Relaxed structures: Fm-3m Pt(100) on R-3m Ti8C5(01-12)

5 cells of Pt(100) on 1 of Ti8C5(01-12), with [031] along [01-1-1]; the film is strained by −1.7% and −2.4% in the plane and +3.1% along its normal. The learned potential PET-MAD placed the film on the substrate, for up to three pairs of terminations. DFT then relaxed up to 6 Å on each side of the interface, with the rest of the substrate held and the rest of the film rigid, and the same atoms of each slab alone.

The interface (C15Pt30Ti24), relaxed in r2SCAN+rVV10:
69
Lattice="6.0741 0 0 0 6.117 0 0 0 38.4" pbc="T T F"
C 2.959 3.055 7.681
C 5.959 3.057 7.745
C 5.948 6.115 7.676
Ti 1.358 1.585 7.834
Ti 4.506 1.587 7.825
Ti 1.357 4.527 7.835
Ti 4.505 4.529 7.827
Ti 6.046 0 9.911
C 1.42 1.528 9.89
Ti 2.87 3.057 9.906
Ti 6.041 3.057 9.895
C 1.419 4.585 9.89
Ti 2.865 6.116 9.921
Ti 1.478 1.484 11.985
C 2.962 3.058 12.029
Ti 1.478 4.635 11.984
C 2.959 6.116 12.037
C 5.993 6.115 12.031
Ti 4.434 1.489 12.092
Ti 4.434 4.628 12.092
Ti 3.04 0.002 14.139
C 4.494 1.53 14.185
Ti 3.052 3.061 14.196
Ti 5.947 3.059 14.234
C 4.491 4.588 14.186
Ti 5.936 6.115 14.176
C 6.061 0 16.316
Ti 4.544 1.562 16.269
C 2.986 3.07 16.349
Ti 4.544 4.551 16.273
Ti 1.438 1.589 16.409
C 6.019 3.049 16.352
Ti 1.413 4.527 16.417
Ti 0.038 6.087 18.422
C 1.53 1.511 18.488
Ti 6.05 2.958 18.538
Ti 2.948 3.138 18.47
C 1.465 4.603 18.526
Ti 2.998 0.043 18.585
Pt 1.847 1.821 20.533
Pt 0.676 4.425 20.527
Pt 5.407 0.713 20.641
Pt 4.34 3.11 20.589
Pt 3.128 5.484 20.869
Pt 1.256 0.059 22.733
Pt 3.684 1.299 22.731
Pt 0.083 2.485 22.687
Pt 2.459 3.673 22.726
Pt 4.977 4.903 22.707
Pt 5.522 0.655 24.727
Pt 4.319 3.094 24.729
Pt 0.665 4.325 24.742
Pt 3.105 5.532 24.713
Pt 1.881 1.874 24.759
Pt 1.274 0.038 26.741
Pt 3.704 1.262 26.741
Pt 0.06 2.485 26.741
Pt 2.489 3.708 26.741
Pt 4.919 4.932 26.741
Pt 5.525 0.648 28.762
Pt 1.881 1.872 28.762
Pt 4.31 3.095 28.762
Pt 0.666 4.318 28.762
Pt 3.096 5.542 28.762
Pt 1.271 0.037 30.734
Pt 3.701 1.26 30.734
Pt 0.057 2.484 30.734
Pt 2.486 3.707 30.734
Pt 4.916 4.93 30.734

The strained slab of Fm-3m Pt(100) alone (Pt30), relaxed in r2SCAN+rVV10:
30
Lattice="6.0741 0 0 0 6.117 0 0 0 23.04" pbc="T T F"
Pt 5.514 0.649 6.535
Pt 1.869 1.873 6.535
Pt 4.299 3.096 6.535
Pt 0.654 4.32 6.535
Pt 3.084 5.543 6.535
Pt 1.262 0.037 8.501
Pt 3.692 1.261 8.501
Pt 0.047 2.484 8.501
Pt 2.477 3.708 8.501
Pt 4.906 4.931 8.501
Pt 5.513 0.649 10.508
Pt 1.869 1.872 10.508
Pt 4.298 3.096 10.509
Pt 0.654 4.319 10.508
Pt 3.083 5.543 10.508
Pt 1.261 0.037 12.526
Pt 3.691 1.26 12.526
Pt 0.046 2.484 12.526
Pt 2.476 3.707 12.526
Pt 4.905 4.931 12.526
Pt 5.512 0.647 14.548
Pt 1.867 1.87 14.548
Pt 4.297 3.094 14.548
Pt 0.652 4.317 14.548
Pt 3.082 5.541 14.548
Pt 1.258 0.036 16.519
Pt 3.687 1.259 16.519
Pt 0.043 2.482 16.519
Pt 2.473 3.706 16.519
Pt 4.902 4.929 16.519

The interface (C15Pt30Ti24), relaxed in r2SCAN+rVV10:
69
Lattice="6.0741 0 0 0 6.117 0 0 0 38.4" pbc="T T F"
C 1.436 1.53 7.7
C 1.437 4.582 7.701
Ti 2.856 6.114 7.844
Ti 0.032 3.06 7.864
Ti 2.874 3.056 7.909
Ti 0.007 6.116 7.908
Ti 1.482 1.488 9.935
C 2.949 3.057 9.926
Ti 1.482 4.628 9.935
C 2.962 6.116 9.915
C 6.019 6.115 9.925
Ti 4.443 1.484 9.968
Ti 4.444 4.632 9.967
Ti 3.049 6.116 12.014
C 4.498 1.528 12.065
Ti 3.066 3.058 12.067
Ti 5.944 3.057 12.105
C 4.499 4.586 12.065
Ti 5.929 6.116 12.059
Ti 1.443 1.571 14.242
Ti 4.563 1.571 14.163
C 3 3.058 14.212
C 6.043 3.058 14.196
Ti 4.564 4.543 14.171
C 6.041 6.115 14.214
Ti 1.446 4.546 14.254
C 1.502 1.533 16.347
Ti 0.051 3.048 16.283
Ti 2.94 3.056 16.346
Ti 2.927 0.015 16.379
C 1.508 4.583 16.353
Ti 0.072 6.113 16.352
C 3.047 0.031 18.442
Ti 4.556 4.691 18.41
Ti 1.518 1.498 18.467
C 3.146 3.085 18.466
Ti 1.598 4.586 18.485
C 6.062 6.084 18.509
Ti 4.522 1.521 18.581
Pt 2.648 0.128 20.507
Pt 3.708 3.642 20.479
Pt 0.041 5.103 20.481
Pt 1.261 2.669 20.651
Pt 5.041 1.385 20.94
Pt 1.978 4.501 22.649
Pt 0.81 0.772 22.735
Pt 3.149 2.043 22.742
Pt 5.604 3.336 22.694
Pt 4.359 5.675 22.744
Pt 5.02 1.437 24.718
Pt 1.361 2.67 24.715
Pt 3.788 3.879 24.735
Pt 0.15 5.095 24.73
Pt 2.575 0.207 24.757
Pt 0.759 0.818 26.74
Pt 3.189 2.041 26.74
Pt 5.619 3.265 26.74
Pt 1.974 4.488 26.74
Pt 4.404 5.711 26.74
Pt 2.58 0.204 28.762
Pt 5.01 1.428 28.762
Pt 1.366 2.651 28.762
Pt 3.795 3.874 28.762
Pt 0.151 5.098 28.762
Pt 0.756 0.816 30.733
Pt 3.186 2.04 30.733
Pt 5.615 3.263 30.733
Pt 1.971 4.487 30.733
Pt 4.401 5.71 30.733
